Relaxed structures from a DFT study of these cases:
- a Si dangling bond (backed by three Si, a centre of the Pb family) with P in place of the Si near the interface of Si4O5N2 on Si(001)
- a Si dangling bond (backed by three Si, a centre of the Pb family) near the interface of Si4O5N2 on Si(001)

They can include metastable forms and reference structures, such as a clean host or a free molecule. Learned potentials proposed many of the starting structures, and made any amorphous part.

A periodic cell (H5N22O54PSi153, charge -2), relaxed in r2SCAN:
235
Lattice="11.5491 0 0 0 11.5491 0 -0.5436 -0.5228 28.8671" pbc="T T T"
O 10.913 7.287 0.156
O 0.415 11.338 0.265
O 3.306 11.316 0.302
Si 10.321 11.412 0.507
Si 9.3 3.829 0.564
O 5.151 6.018 0.584
Si 4.573 7.528 0.645
Si 4.947 11.251 0.631
Si 2.203 3.558 0.668
Si 5.196 3.277 0.833
Si 9.473 7.446 1.014
Si 2.278 7.58 1.021
Si 1.853 11.346 1.112
Si 9.565 1.777 1.805
O 5.577 8.078 1.801
Si 5.476 5.23 2.036
Si 1.796 5.518 2.029
Si 9.56 9.58 1.964
Si 5.49 1.45 2.132
Si 1.84 1.821 2.228
Si 9.383 5.503 2.221
Si 5.547 9.66 2.281
Si 1.824 9.421 2.378
Si 7.589 1.719 3.251
Si 11.357 1.849 3.407
Si 7.394 5.598 3.413
Si 11.402 5.556 3.428
Si 7.625 9.645 3.39
Si 3.655 5.555 3.507
Si 11.345 9.448 3.519
Si 3.701 1.722 3.627
Si 3.7 9.558 3.734
Si 7.488 3.644 4.739
Si 7.506 7.602 4.713
Si 7.591 -0.068 4.817
Si 11.353 7.492 4.825
Si 11.368 11.441 4.791
Si 3.699 3.682 4.92
Si 11.374 3.696 4.859
Si 3.699 7.508 4.882
Si 3.652 11.441 5.049
Si 1.742 3.682 6.238
Si 5.643 3.678 6.227
Si 9.409 3.697 6.165
Si 1.736 7.531 6.195
Si 9.408 7.526 6.151
Si 5.644 7.553 6.191
Si 5.665 11.423 6.225
Si 9.48 11.435 6.199
Si 1.677 11.425 6.257
Si 9.421 5.622 7.547
Si 1.714 9.468 7.543
Si 9.444 9.474 7.515
Si 1.725 1.777 7.611
Si 5.625 1.766 7.596
Si 9.453 1.79 7.571
Si 1.741 5.623 7.581
Si 5.643 5.626 7.561
Si 5.619 9.481 7.555
Si 3.678 1.751 8.926
Si 7.536 1.758 8.948
Si 3.694 5.636 8.928
Si 11.354 5.628 8.936
Si 3.652 9.491 8.885
Si 7.54 9.49 8.919
Si 11.358 9.485 8.912
Si 11.363 1.776 8.96
Si 7.533 5.632 8.963
Si -0.178 -0.159 10.322
Si 3.656 -0.169 10.296
Si 7.521 -0.162 10.332
Si -0.171 3.693 10.303
Si 3.682 3.676 10.269
Si 7.518 3.677 10.288
Si -0.174 7.587 10.283
Si 3.658 7.593 10.274
Si 7.534 7.589 10.301
Si 9.439 3.641 11.626
Si 1.771 3.658 11.642
Si 5.591 3.682 11.639
Si 9.472 7.622 11.646
Si 5.581 7.665 11.623
Si 1.759 -0.169 11.696
Si 5.56 -0.16 11.671
Si 9.455 -0.152 11.694
Si 1.746 7.564 11.662
Si 9.48 5.618 12.843
Si 5.535 5.695 12.854
Si 5.55 1.752 13.031
Si 1.753 5.591 12.966
Si 1.747 1.758 13.069
Si 9.447 1.756 13.072
Si 1.798 9.465 13.087
Si 5.601 9.535 13.131
Si 9.461 9.512 13.108
Si 7.514 5.774 14.051
Si -0.216 5.444 14.256
Si 3.692 5.677 14.319
Si 7.475 1.731 14.388
Si -0.132 9.447 14.448
Si -0.174 1.708 14.465
Si 3.664 1.809 14.462
Si 7.55 9.625 14.526
Si 3.689 9.472 14.558
Si 7.319 3.861 15.299
Si -0.129 7.369 15.535
Si 7.517 7.547 15.599
Si -0.264 3.618 15.84
Si 3.608 3.807 15.755
Si -0.101 -0.203 15.889
Si 3.664 -0.088 15.874
Si 3.719 7.476 15.886
Si 7.62 -0.019 16.048
Si 9.067 3.863 16.749
Si 5.616 4.45 16.81
Si 9.479 7.093 16.771
Si 1.676 6.859 16.923
Si 5.768 6.796 16.951
P 1.765 0.231 17.073
Si 1.695 4.364 17.051
Si 5.569 -0.039 17.316
N 9.276 5.435 17.417
Si 9.689 -0.032 17.494
O 8.306 2.773 17.804
O 1.352 7.819 18.233
O 5.373 10.113 18.23
N 5.653 1.346 18.442
O 6.033 3.958 18.367
N 9.76 7.639 18.424
O 1.97 3.689 18.54
O 6.268 6.982 18.519
O 9.463 10.247 18.489
O 10.211 1.122 18.576
Si 6.9 2.608 18.614
Si 9.689 6.01 18.944
Si 1.837 -0.036 19.306
Si 9.378 8.938 19.43
O 11.119 5.443 19.464
Si 4.414 9.941 19.549
N 3.543 -0.098 19.589
O 3.396 8.674 19.577
Si 1.784 8.382 19.668
Si 4.528 1.324 19.784
N 1.032 1.476 19.949
Si 7.127 7.061 19.887
Si 1.909 3.034 20.015
N 7.79 8.664 20.03
N 1.157 10.014 20.004
Si 10.856 1.323 20.06
O 7.396 2.324 20.125
N 8.475 5.922 20.128
N 3.469 2.522 20.571
O 1.336 7.118 20.686
O 7.547 -0.303 20.821
Si 0.436 5.706 20.813
O 10.368 9.03 20.772
O 5.392 9.712 20.822
O 10.145 2.509 20.919
H 6.142 6.832 20.946
O 10.595 0.004 20.954
O 1.318 4.296 20.965
Si 6.998 9.744 21.075
Si 7.033 1.185 21.24
Si -0.101 10.201 21.169
N 5.352 1.151 21.343
Si 9.005 5.647 21.73
N 10.741 5.864 22.03
H 2.885 0.515 22.082
Si 3.863 1.606 22.067
O 8.607 4.161 22.235
Si 9.236 2.677 22.275
O 7.98 1.654 22.467
O 8.098 6.7 22.563
O 7.297 9.274 22.612
O 0.574 10.353 22.65
Si 7.223 7.817 23.322
O 5.637 7.42 23.368
O 3.937 2.044 23.639
O 10.154 2.46 23.577
H 1.234 4.713 23.736
Si 10.953 6.161 23.717
O 10.795 7.748 24.063
Si 1.012 10.884 24.146
H 7.071 4.387 24.331
N 0.856 5.461 24.304
O 3.225 8.087 24.33
O 2.515 -0.069 24.369
O 9.641 5.537 24.461
O 0.047 0.549 24.586
Si 4.705 7.511 24.691
Si 3.582 1.041 24.915
Si 10.491 1.667 24.942
N 7.83 7.752 24.922
N 0.875 9.483 25.116
N 7.104 4.957 25.165
Si 8.379 6.089 25.322
Si 10.902 8.755 25.339
O 4.917 0.272 25.413
O 4.598 6.026 25.374
O 9.788 9.917 25.425
Si 2.194 8.501 25.537
O 9.219 0.921 25.609
N 5.373 8.624 25.816
O 11.035 2.774 25.972
Si 1.345 5.545 25.962
Si 7.054 8.834 26.038
N 7.272 10.556 26.02
O 3.029 1.954 26.128
Si 5.731 5.143 26.171
O 1.806 7.075 26.205
Si 8.902 11.014 26.251
O 2.476 4.467 26.383
O 2.956 9.386 26.639
Si 5.929 -0.08 26.655
O 10.881 7.91 26.71
N 5.096 3.671 26.789
N 8.866 6.16 26.943
Si 3.402 3.287 27.019
N -0.001 5.252 26.998
Si 4.447 9.103 27.173
O 6.49 1.302 27.288
Si -0.389 3.609 27.349
O 6.295 6.039 27.411
Si 10.457 6.508 27.425
O 7.449 8.383 27.552
O 9.231 10.999 27.836
Si 6.076 2.751 27.936
N 5.097 10.538 27.875
Si 7.627 6.798 27.959
O 0.734 2.841 28.201
O 4.356 7.873 28.195
O 9.877 3.574 28.29
O 7.434 3.448 28.462
H 1.213 7.303 28.532
N 3.193 2.985 28.725

A periodic cell (H5N22O54PSi153, charge -1, net moment 1 μB), relaxed in r2SCAN:
235
Lattice="11.5491 0 0 0 11.5491 0 -0.5436 -0.5228 28.8671" pbc="T T T"
O 10.913 7.288 0.158
O 0.406 11.345 0.286
O 3.305 11.319 0.315
Si 10.311 11.413 0.506
Si 9.301 3.834 0.563
O 5.149 6.021 0.588
Si 4.573 7.532 0.649
Si 4.948 11.251 0.629
Si 2.199 3.558 0.664
Si 5.194 3.279 0.83
Si 9.472 7.446 1.008
Si 2.276 7.584 1.019
Si 1.85 11.349 1.119
Si 9.564 1.783 1.809
O 5.566 8.075 1.82
Si 5.474 5.232 2.037
Si 1.796 5.522 2.028
Si 9.557 9.578 1.964
Si 5.488 1.453 2.135
Si 1.84 1.824 2.233
Si 9.383 5.508 2.223
Si 5.542 9.662 2.284
Si 1.822 9.421 2.381
Si 7.587 1.72 3.259
Si 11.355 1.854 3.412
Si 7.393 5.6 3.414
Si 11.403 5.557 3.429
Si 7.621 9.648 3.391
Si 3.654 5.557 3.508
Si 11.342 9.45 3.519
Si 3.701 1.723 3.632
Si 3.696 9.562 3.738
Si 7.493 3.647 4.739
Si 7.502 7.604 4.71
Si 7.587 -0.068 4.819
Si 11.354 7.494 4.821
Si 11.366 11.444 4.789
Si 3.7 3.684 4.921
Si 11.376 3.7 4.862
Si 3.7 7.51 4.88
Si 3.647 11.444 5.053
Si 9.407 7.528 6.147
Si 9.479 -0.11 6.199
Si 1.744 3.683 6.24
Si 5.645 3.676 6.225
Si 9.411 3.699 6.168
Si 1.736 7.532 6.193
Si 5.643 7.554 6.191
Si 5.662 11.425 6.226
Si 1.672 11.43 6.257
Si 9.418 5.626 7.549
Si 1.711 9.471 7.541
Si 9.444 9.476 7.515
Si 1.724 1.779 7.614
Si 5.626 1.766 7.598
Si 9.453 1.792 7.574
Si 1.743 5.626 7.583
Si 5.647 5.628 7.563
Si 5.619 9.481 7.557
Si 3.679 1.753 8.926
Si 3.696 5.636 8.926
Si 11.354 5.631 8.934
Si 3.65 9.494 8.88
Si 7.539 9.49 8.919
Si 11.358 9.485 8.91
Si 7.536 1.759 8.951
Si 11.364 1.778 8.962
Si 7.534 5.633 8.966
Si -0.176 -0.16 10.32
Si 3.657 -0.168 10.292
Si 7.523 -0.161 10.331
Si -0.173 3.695 10.302
Si 3.683 3.678 10.268
Si 7.52 3.678 10.29
Si -0.174 7.588 10.282
Si 3.658 7.597 10.268
Si 7.534 7.591 10.301
Si 9.44 3.642 11.628
Si 1.771 3.66 11.642
Si 5.592 3.683 11.64
Si 9.472 7.62 11.648
Si 5.579 7.667 11.624
Si 1.761 -0.169 11.695
Si 5.561 -0.16 11.669
Si 9.457 -0.153 11.692
Si 1.746 7.565 11.663
Si 9.48 5.617 12.846
Si 5.535 5.697 12.854
Si 5.553 1.752 13.03
Si 1.754 5.591 12.967
Si 1.747 1.759 13.066
Si 9.45 1.755 13.071
Si 1.8 9.466 13.09
Si 5.602 9.535 13.131
Si 9.464 9.511 13.105
Si 7.514 5.775 14.049
Si -0.216 5.441 14.255
Si 3.693 5.676 14.317
Si 7.478 1.728 14.384
Si -0.132 9.445 14.446
Si -0.173 1.706 14.462
Si 3.663 1.809 14.459
Si 7.552 9.625 14.521
Si 3.693 9.472 14.559
Si 7.323 3.86 15.294
Si -0.127 7.366 15.533
Si 7.521 7.549 15.597
Si -0.264 3.613 15.84
Si 3.609 3.806 15.752
Si -0.097 -0.205 15.889
Si 3.663 -0.086 15.874
Si 3.723 7.474 15.884
Si 7.619 -0.018 16.048
Si 9.066 3.86 16.749
Si 5.618 4.447 16.807
Si 9.482 7.089 16.773
Si 1.678 6.859 16.924
Si 5.771 6.797 16.951
P 1.767 0.231 17.07
Si 1.697 4.358 17.055
Si 5.567 -0.039 17.318
N 9.278 5.431 17.414
Si 9.691 -0.036 17.495
O 8.304 2.766 17.793
O 1.353 7.817 18.23
O 5.37 10.108 18.219
N 5.652 1.345 18.438
O 6.036 3.956 18.36
N 9.762 7.635 18.421
O 1.974 3.683 18.538
O 6.271 6.978 18.516
O 9.463 10.239 18.48
O 10.213 1.121 18.568
Si 6.9 2.604 18.613
Si 9.69 6.007 18.945
Si 1.838 -0.039 19.311
Si 9.379 8.934 19.429
O 11.121 5.441 19.459
Si 4.414 9.938 19.545
N 3.545 -0.101 19.581
O 3.397 8.67 19.568
Si 1.786 8.379 19.668
Si 4.529 1.322 19.784
N 1.032 1.473 19.943
Si 7.128 7.058 19.889
Si 1.911 3.03 20.017
N 7.791 8.662 20.025
N 1.158 10.011 20.001
Si 10.856 1.321 20.057
O 7.398 2.321 20.121
N 8.475 5.919 20.126
N 3.469 2.518 20.571
O 1.337 7.115 20.682
O 7.549 -0.305 20.814
Si 0.436 5.704 20.812
O 10.37 9.027 20.768
O 5.394 9.709 20.815
O 10.594 0 20.945
O 10.145 2.507 20.915
H 6.138 6.83 20.943
O 1.318 4.293 20.961
Si 7 9.742 21.072
Si 7.036 1.182 21.238
Si -0.101 10.199 21.168
N 5.354 1.149 21.34
Si 9.005 5.645 21.731
N 10.741 5.864 22.029
H 2.889 0.511 22.082
Si 3.866 1.603 22.069
O 8.608 4.158 22.232
Si 9.238 2.675 22.273
O 7.983 1.651 22.464
O 8.096 6.699 22.56
O 7.298 9.272 22.609
O 0.573 10.354 22.649
Si 7.222 7.817 23.321
O 5.636 7.42 23.37
O 3.939 2.042 23.64
O 10.158 2.457 23.574
H 1.24 4.719 23.735
Si 10.953 6.161 23.716
O 10.794 7.747 24.065
Si 1.013 10.883 24.147
H 7.068 4.385 24.334
N 0.856 5.462 24.305
O 3.224 8.09 24.333
O 2.516 -0.07 24.37
O 9.641 5.537 24.46
O 0.048 0.548 24.589
Si 4.704 7.512 24.691
Si 3.582 1.04 24.915
Si 10.492 1.667 24.94
N 7.83 7.752 24.922
N 0.875 9.484 25.118
N 7.104 4.955 25.168
Si 8.379 6.089 25.32
Si 10.902 8.755 25.339
O 4.918 0.274 25.416
O 4.596 6.028 25.377
O 9.787 9.916 25.429
Si 2.193 8.501 25.54
O 9.218 0.922 25.61
N 5.373 8.624 25.82
O 11.031 2.774 25.973
Si 1.345 5.546 25.962
Si 7.054 8.835 26.038
N 7.272 10.556 26.023
O 3.029 1.952 26.13
Si 5.73 5.145 26.171
O 1.807 7.075 26.21
Si 8.901 11.016 26.249
O 2.474 4.467 26.388
O 2.954 9.383 26.648
Si 5.931 -0.079 26.656
O 10.881 7.911 26.713
N 5.095 3.672 26.793
N 8.866 6.159 26.943
Si 3.401 3.287 27.017
N -0.001 5.252 27.001
Si 4.447 9.104 27.173
O 6.491 1.302 27.296
Si -0.392 3.61 27.347
O 6.293 6.038 27.416
Si 10.456 6.509 27.424
O 7.45 8.383 27.553
O 9.229 11.004 27.837
Si 6.076 2.753 27.933
N 5.096 10.54 27.878
Si 7.625 6.798 27.955
O 0.725 2.837 28.206
O 4.364 7.883 28.209
O 9.877 3.579 28.294
O 7.429 3.45 28.474
H 1.211 7.306 28.531
N 3.19 2.985 28.728

A periodic cell (H5N22O54PSi153), relaxed in r2SCAN:
235
Lattice="11.5491 0 0 0 11.5491 0 -0.5436 -0.5228 28.8671" pbc="T T T"
O 10.911 7.291 0.16
O 0.397 11.349 0.302
O 3.304 11.321 0.325
Si 10.302 11.415 0.499
Si 9.299 3.84 0.566
O 5.148 6.023 0.591
Si 4.948 11.25 0.623
Si 2.196 3.556 0.653
Si 4.572 7.535 0.651
Si 5.194 3.281 0.824
Si 9.467 7.446 1.002
Si 2.272 7.588 1.014
Si 1.847 11.349 1.122
Si 9.562 1.787 1.811
O 5.555 8.07 1.837
Si 5.47 5.234 2.036
Si 1.793 5.525 2.022
Si 9.553 9.577 1.961
Si 5.486 1.456 2.134
Si 1.838 1.826 2.233
Si 9.379 5.514 2.226
Si 5.535 9.661 2.286
Si 1.819 9.421 2.381
Si 7.584 1.72 3.264
Si 11.353 1.858 3.412
Si 7.39 5.603 3.417
Si 11.403 5.558 3.428
Si 7.617 9.65 3.392
Si 3.649 5.559 3.506
Si 11.338 9.453 3.516
Si 3.698 1.723 3.632
Si 3.69 9.564 3.741
Si 7.496 3.649 4.737
Si 7.497 7.607 4.707
Si 7.582 -0.067 4.82
Si 11.353 7.496 4.816
Si 11.362 11.447 4.785
Si 3.699 3.686 4.917
Si 11.377 3.703 4.861
Si 3.699 7.511 4.878
Si 3.642 11.447 5.053
Si 9.404 7.531 6.143
Si 9.476 -0.105 6.196
Si 1.745 3.683 6.238
Si 5.643 3.673 6.22
Si 9.414 3.701 6.166
Si 1.734 7.533 6.19
Si 5.642 7.554 6.191
Si 5.658 11.427 6.225
Si 1.667 -0.113 6.255
Si 9.415 5.628 7.549
Si 1.707 9.476 7.538
Si 9.442 9.48 7.514
Si 1.723 1.782 7.615
Si 5.625 1.769 7.598
Si 9.454 1.795 7.575
Si 1.744 5.627 7.582
Si 5.651 5.625 7.562
Si 5.618 9.483 7.557
Si 3.678 1.757 8.925
Si 3.697 5.635 8.921
Si 11.353 5.633 8.931
Si 3.648 9.499 8.873
Si 7.538 9.493 8.918
Si 11.356 9.488 8.907
Si 7.536 1.764 8.95
Si 11.365 1.783 8.963
Si 7.534 5.626 8.967
Si -0.174 -0.158 10.316
Si 3.657 -0.164 10.287
Si 7.525 -0.152 10.328
Si -0.176 3.699 10.302
Si 3.684 3.68 10.268
Si 7.524 3.674 10.301
Si -0.174 7.591 10.276
Si 3.658 7.601 10.257
Si 7.532 7.587 10.289
Si 9.447 3.635 11.642
Si 1.77 3.67 11.642
Si 5.59 3.682 11.649
Si 9.465 7.609 11.636
Si 5.579 7.667 11.614
Si 1.763 -0.166 11.693
Si 5.562 -0.154 11.666
Si 9.459 -0.151 11.689
Si 1.746 7.572 11.66
Si 9.483 5.616 12.851
Si 5.536 5.704 12.852
Si 5.551 1.75 13.042
Si 1.756 5.601 12.968
Si 9.465 1.746 13.089
Si 1.747 1.766 13.061
Si 1.8 9.472 13.092
Si 5.606 9.533 13.114
Si 9.452 9.501 13.08
Si 7.516 5.78 14.046
Si -0.211 5.453 14.258
Si 3.695 5.705 14.313
Si 7.482 1.728 14.387
Si -0.156 9.444 14.417
Si -0.148 1.705 14.485
Si 3.649 1.83 14.465
Si 3.708 9.496 14.545
Si 7.551 9.623 14.507
Si 7.326 3.864 15.29
Si -0.125 7.382 15.534
Si 7.526 7.555 15.595
Si 3.611 3.834 15.742
Si -0.261 3.624 15.843
Si -0.095 -0.237 15.883
Si 3.658 -0.066 15.875
Si 3.728 7.503 15.886
Si 7.616 -0.021 16.043
Si 9.066 3.865 16.751
Si 5.621 4.454 16.804
Si 9.486 7.094 16.779
Si 1.682 6.877 16.93
Si 5.773 6.808 16.951
Si 1.704 4.376 17.052
P 1.789 11.085 17.081
Si 5.564 -0.043 17.319
N 9.284 5.436 17.411
Si 9.689 -0.049 17.488
O 8.3 2.769 17.783
O 5.365 10.1 18.206
O 1.347 7.766 18.268
N 5.654 1.343 18.432
O 6.034 3.955 18.352
N 9.765 7.638 18.422
O 10.209 1.12 18.543
O 1.997 3.667 18.514
O 6.276 6.974 18.511
O 9.455 10.235 18.475
Si 6.9 2.603 18.61
Si 9.696 6.008 18.948
Si 1.84 -0.061 19.308
Si 9.376 8.934 19.434
O 11.129 5.444 19.457
Si 4.413 9.929 19.539
N 3.549 -0.105 19.571
O 3.4 8.659 19.569
Si 1.79 8.367 19.69
Si 4.533 1.315 19.784
N 1.04 1.466 19.884
Si 7.129 7.052 19.89
Si 10.862 1.319 20.03
Si 1.92 3.024 20.001
N 7.788 8.656 20.023
N 1.166 9.998 20.032
O 7.402 2.317 20.113
N 8.479 5.916 20.124
N 3.473 2.511 20.564
O 1.343 7.107 20.711
O 7.55 -0.311 20.805
Si 0.441 5.697 20.816
O 10.363 9.031 20.773
O 5.394 9.708 20.806
O 10.604 0.003 20.923
O 10.16 2.505 20.895
O 1.32 4.281 20.941
H 6.135 6.819 20.938
Si 6.998 9.738 21.071
Si 7.043 1.177 21.233
Si -0.105 10.199 21.18
N 5.359 1.146 21.337
Si 9.008 5.638 21.731
N 10.744 5.855 22.03
H 2.892 0.508 22.077
Si 3.87 1.6 22.068
O 8.615 4.148 22.223
Si 9.253 2.667 22.259
O 8 1.641 22.452
O 8.095 6.691 22.558
O 7.297 9.267 22.606
O 0.548 10.368 22.666
Si 7.223 7.811 23.32
O 5.636 7.417 23.369
O 3.942 2.039 23.638
O 10.175 2.448 23.559
H 1.241 4.712 23.744
Si 10.956 6.157 23.717
O 10.797 7.743 24.067
Si 1.009 10.888 24.16
H 7.069 4.38 24.337
N 0.857 5.458 24.309
O 3.224 8.091 24.336
O 2.518 -0.072 24.369
O 9.642 5.532 24.459
O 0.056 0.555 24.619
Si 4.703 7.51 24.689
Si 3.582 1.038 24.913
Si 10.489 1.67 24.938
N 7.832 7.749 24.921
N 0.875 9.484 25.124
N 7.104 4.953 25.169
Si 8.38 6.085 25.319
Si 10.902 8.754 25.339
O 4.918 0.274 25.419
O 4.594 6.027 25.378
O 9.787 9.916 25.427
Si 2.193 8.502 25.542
O 9.21 0.924 25.598
N 5.375 8.621 25.821
O 11.006 2.786 25.974
Si 1.346 5.548 25.964
Si 7.056 8.833 26.035
N 7.272 10.555 26.023
O 3.03 1.952 26.13
Si 5.729 5.145 26.168
O 1.807 7.076 26.215
Si 8.9 11.018 26.24
O 2.474 4.468 26.393
Si 5.932 -0.078 26.654
O 10.877 7.914 26.716
O 2.955 9.38 26.654
N 5.095 3.672 26.793
N 8.866 6.155 26.944
Si 3.401 3.286 27.013
N 0.002 5.256 27.008
Si 4.45 9.104 27.172
O 6.491 1.3 27.302
Si -0.396 3.615 27.347
O 6.289 6.035 27.418
Si 10.455 6.511 27.423
O 7.451 8.383 27.553
O 9.229 11.013 27.833
Si 6.078 2.754 27.928
Si 7.622 6.796 27.948
N 5.097 10.541 27.88
O 0.721 2.831 28.2
O 4.373 7.89 28.22
O 9.887 3.593 28.318
O 7.43 3.45 28.478
H 1.205 7.311 28.527
N 3.189 2.984 28.728

A periodic cell (H5N22O54PSi153, charge +1, net moment 1 μB), relaxed in r2SCAN:
235
Lattice="11.5491 0 0 0 11.5491 0 -0.5436 -0.5228 28.8671" pbc="T T T"
O 10.913 7.288 0.159
O 3.306 11.325 0.343
O 0.397 11.35 0.318
Si 10.3 11.417 0.5
Si 9.299 3.841 0.557
O 5.151 6.021 0.598
Si 4.952 11.256 0.62
Si 2.197 3.554 0.652
Si 4.579 7.534 0.651
Si 5.193 3.278 0.817
Si 9.469 7.443 0.995
Si 2.277 7.584 1.011
Si 1.847 11.35 1.129
Si 9.562 1.79 1.816
O 5.563 8.073 1.836
Si 5.474 5.23 2.038
Si 1.798 5.524 2.032
Si 9.55 9.573 1.964
Si 5.492 1.459 2.142
Si 1.838 1.83 2.248
Si 9.384 5.513 2.225
Si 5.539 9.66 2.293
Si 1.818 9.411 2.386
Si 7.588 1.719 3.269
Si 11.351 1.859 3.417
Si 7.397 5.596 3.416
Si 11.405 5.553 3.429
Si 7.619 9.649 3.398
Si 3.653 5.551 3.509
Si 11.335 9.455 3.516
Si 3.703 1.72 3.635
Si 3.688 9.559 3.743
Si 7.5 3.648 4.743
Si 7.501 7.604 4.709
Si 7.587 -0.069 4.827
Si 11.358 7.494 4.818
Si 11.364 11.444 4.793
Si 3.703 3.683 4.928
Si 11.378 3.703 4.87
Si 3.704 7.503 4.882
Si 3.647 11.439 5.06
Si 9.408 7.53 6.141
Si 9.478 -0.107 6.202
Si 1.748 3.68 6.243
Si 5.649 3.67 6.226
Si 9.416 3.699 6.173
Si 1.738 7.531 6.19
Si 5.646 7.551 6.191
Si 5.663 11.424 6.23
Si 1.669 11.434 6.259
Si 1.716 9.471 7.542
Si 9.447 9.475 7.516
Si 1.728 1.78 7.62
Si 5.629 1.765 7.603
Si 9.457 1.792 7.58
Si 1.747 5.626 7.585
Si 5.651 5.625 7.564
Si 9.42 5.628 7.55
Si 5.622 9.478 7.559
Si 3.682 1.751 8.928
Si 3.7 5.635 8.923
Si 11.356 5.634 8.932
Si 3.654 9.494 8.877
Si 7.542 9.488 8.917
Si 11.36 9.485 8.907
Si 7.54 1.756 8.953
Si 11.367 1.778 8.964
Si 7.538 5.633 8.965
Si -0.168 -0.162 10.315
Si 3.662 -0.169 10.29
Si 7.529 -0.162 10.327
Si -0.17 3.697 10.296
Si 3.686 3.678 10.264
Si 7.524 3.679 10.287
Si -0.168 7.588 10.278
Si 3.662 7.596 10.261
Si 7.536 7.588 10.297
Si 9.445 3.641 11.625
Si 1.773 3.662 11.64
Si 5.596 3.681 11.639
Si 9.474 7.619 11.646
Si 5.582 7.667 11.624
Si 1.766 -0.171 11.694
Si 5.568 -0.163 11.668
Si 9.463 -0.156 11.686
Si 1.75 7.566 11.664
Si 9.485 5.616 12.841
Si 5.534 5.695 12.85
Si 5.559 1.751 13.027
Si 1.758 5.591 12.963
Si 1.75 1.758 13.06
Si 9.457 1.753 13.063
Si 1.805 9.465 13.092
Si 5.605 9.533 13.128
Si 9.469 9.51 13.099
Si 7.518 5.776 14.044
Si -0.212 5.438 14.252
Si 3.694 5.675 14.315
Si 7.486 1.724 14.38
Si -0.131 9.444 14.444
Si -0.168 1.702 14.458
Si 3.664 1.806 14.454
Si 7.557 9.626 14.515
Si 3.699 9.473 14.558
Si 7.326 3.858 15.283
Si -0.121 7.364 15.528
Si 7.527 7.551 15.589
Si 3.612 3.804 15.746
Si -0.259 3.609 15.833
Si -0.089 -0.207 15.887
Si 3.662 -0.085 15.875
Si 3.729 7.474 15.881
Si 7.622 -0.017 16.047
Si 9.067 3.858 16.75
Si 5.623 4.446 16.802
Si 9.487 7.084 16.776
Si 1.681 6.862 16.928
Si 5.778 6.801 16.951
P 1.77 0.223 17.065
Si 1.703 4.352 17.059
Si 5.567 -0.038 17.322
N 9.283 5.428 17.406
Si 9.697 -0.038 17.498
O 8.302 2.76 17.775
O 1.354 7.821 18.223
O 5.369 10.105 18.205
O 6.044 3.956 18.347
N 5.652 1.348 18.429
N 9.763 7.633 18.413
O 1.981 3.674 18.53
O 6.28 6.975 18.506
O 9.462 10.232 18.465
O 10.22 1.122 18.557
Si 6.903 2.601 18.611
Si 9.692 6.005 18.947
Si 1.841 -0.039 19.322
O 11.126 5.441 19.45
Si 9.379 8.932 19.427
Si 4.417 9.935 19.54
N 3.55 -0.101 19.569
O 3.399 8.668 19.552
Si 1.79 8.379 19.668
Si 4.531 1.322 19.785
N 1.035 1.472 19.936
Si 7.129 7.057 19.89
Si 1.915 3.029 20.019
N 7.791 8.66 20.02
N 1.162 10.011 19.999
Si 10.859 1.321 20.055
O 7.405 2.317 20.112
N 8.476 5.918 20.122
N 3.473 2.517 20.568
O 1.339 7.114 20.673
O 7.552 -0.306 20.804
Si 0.438 5.703 20.809
O 10.375 9.024 20.758
O 5.397 9.709 20.805
O 10.593 -0.004 20.933
O 10.148 2.507 20.908
H 6.131 6.827 20.935
O 1.319 4.292 20.952
Si 7.002 9.742 21.069
Si 7.043 1.18 21.235
Si -0.1 10.197 21.167
N 5.359 1.149 21.335
Si 9.006 5.643 21.73
N 10.743 5.864 22.024
H 2.896 0.51 22.079
Si 3.873 1.603 22.07
O 8.608 4.157 22.227
Si 9.242 2.675 22.27
O 7.989 1.648 22.459
O 8.095 6.7 22.555
O 7.3 9.273 22.605
O 0.571 10.354 22.647
Si 7.223 7.818 23.318
O 5.637 7.423 23.369
O 3.944 2.04 23.641
O 10.163 2.461 23.57
H 1.245 4.719 23.737
Si 10.956 6.161 23.713
O 10.795 7.745 24.067
Si 1.012 10.883 24.145
H 7.065 4.385 24.333
N 0.857 5.461 24.305
O 3.224 8.095 24.338
O 2.517 -0.073 24.368
O 9.643 5.534 24.457
O 0.048 0.548 24.589
Si 4.703 7.514 24.687
Si 3.581 1.036 24.911
Si 10.493 1.667 24.933
N 7.831 7.751 24.921
N 0.875 9.486 25.12
N 7.104 4.954 25.168
Si 8.38 6.087 25.314
Si 10.903 8.755 25.339
O 4.916 0.274 25.422
O 4.593 6.031 25.379
O 9.786 9.915 25.433
Si 2.191 8.503 25.542
O 9.218 0.927 25.609
N 5.375 8.623 25.823
O 11.029 2.773 25.973
Si 1.345 5.549 25.959
Si 7.057 8.834 26.035
N 7.274 10.556 26.028
O 3.029 1.948 26.132
Si 5.728 5.149 26.165
O 1.806 7.077 26.216
Si 8.902 11.019 26.241
O 2.471 4.468 26.397
Si 5.934 -0.077 26.652
O 10.879 7.915 26.718
O 2.951 9.379 26.66
N 5.093 3.674 26.793
N 8.865 6.155 26.942
Si 3.4 3.285 27.005
N 0.001 5.253 27.006
Si 4.448 9.105 27.17
O 6.494 1.3 27.305
Si -0.395 3.612 27.339
O 6.287 6.033 27.421
Si 10.455 6.51 27.418
O 7.45 8.383 27.555
O 9.23 11.012 27.838
Si 6.077 2.755 27.921
Si 7.621 6.796 27.943
N 5.095 10.544 27.882
O 0.712 2.831 28.213
O 4.375 7.896 28.226
O 9.878 3.582 28.301
O 7.42 3.454 28.49
H 1.207 7.307 28.527
N 3.187 2.982 28.729
